Relaxed surfaces of Fe3Sn (P63/mmc)

Miller indices refer to the conventional cell with roughly a = 5.5 Å, c = 4.3 Å. A slab's termination, or an adsorbate's site, needn't be the most stable one. Unless it was free, the lattice is the bulk crystal's, which may come from another functional.

A (10-10) slab with C added as an adsorbate (CFe24Sn8, net moment 57.7 μB), relaxed in RPBE with the first 16 atoms held:
33
Lattice="4.3518 5.5374 0 -4.3518 5.5374 0 0 0 22.2726" pbc="T T F"
Sn -1.088 5.537 5.764
Sn 3.264 5.537 5.764
Fe -1.088 2.769 6.241
Fe -1.088 8.306 6.241
Fe 1.088 1.501 6.766
Fe 1.088 4.037 6.766
Fe 1.088 7.038 6.766
Fe 1.088 9.574 6.766
Fe -1.088 1.461 8.245
Fe -1.088 4.076 8.245
Fe -1.088 6.998 8.245
Fe -1.088 9.614 8.245
Fe 1.088 2.769 8.88
Fe 1.088 8.306 8.88
Sn -3.264 5.537 9.099
Sn 1.088 5.537 9.099
Sn -1.088 2.789 10.632
Sn -1.088 8.285 10.632
Fe 3.264 5.537 10.814
Fe -1.088 5.537 11.248
Fe 1.029 1.338 11.55
Fe 1.147 4.2 11.55
Fe 1.147 6.875 11.55
Fe 1.029 9.737 11.55
Fe 3.264 4.332 13.033
Fe 3.264 6.743 13.033
Fe -1.088 3.782 13.066
Fe -1.088 7.293 13.066
Fe -3.05 5.537 13.529
C -1.088 5.537 13.453
Fe 0.874 5.537 13.529
Sn 1.088 2.769 14.105
Sn 1.088 8.306 14.105

A (10-10) slab with O added as an adsorbate (Fe24OSn8, net moment 59.6 μB), relaxed in RPBE with the first 16 atoms held:
33
Lattice="4.3518 5.5374 0 -4.3518 5.5374 0 0 0 22.2726" pbc="T T F"
Sn -1.088 5.537 5.764
Sn 3.264 5.537 5.764
Fe -1.088 2.769 6.241
Fe -1.088 8.306 6.241
Fe 1.088 1.501 6.766
Fe 1.088 4.037 6.766
Fe 1.088 7.038 6.766
Fe 1.088 9.574 6.766
Fe -1.088 1.461 8.245
Fe -1.088 4.076 8.245
Fe -1.088 6.998 8.245
Fe -1.088 9.614 8.245
Fe 1.088 2.769 8.88
Fe 1.088 8.306 8.88
Sn -3.264 5.537 9.099
Sn 1.088 5.537 9.099
Sn -1.091 2.749 10.665
Sn -1.091 8.326 10.665
Fe -1.081 5.537 10.899
Fe 3.252 5.537 10.897
Fe 1.082 4.24 11.553
Fe -3.266 4.263 11.576
Fe -3.266 6.812 11.576
Fe 1.082 6.835 11.553
Fe -1.091 4.087 12.986
Fe -1.091 6.987 12.986
Fe 3.274 4.292 13.055
Fe 3.274 6.783 13.055
Fe 1.069 5.537 13.594
Fe -3.215 5.537 13.668
Sn 1.088 2.78 14.062
Sn 1.088 8.294 14.062
O -1.213 5.537 14.193
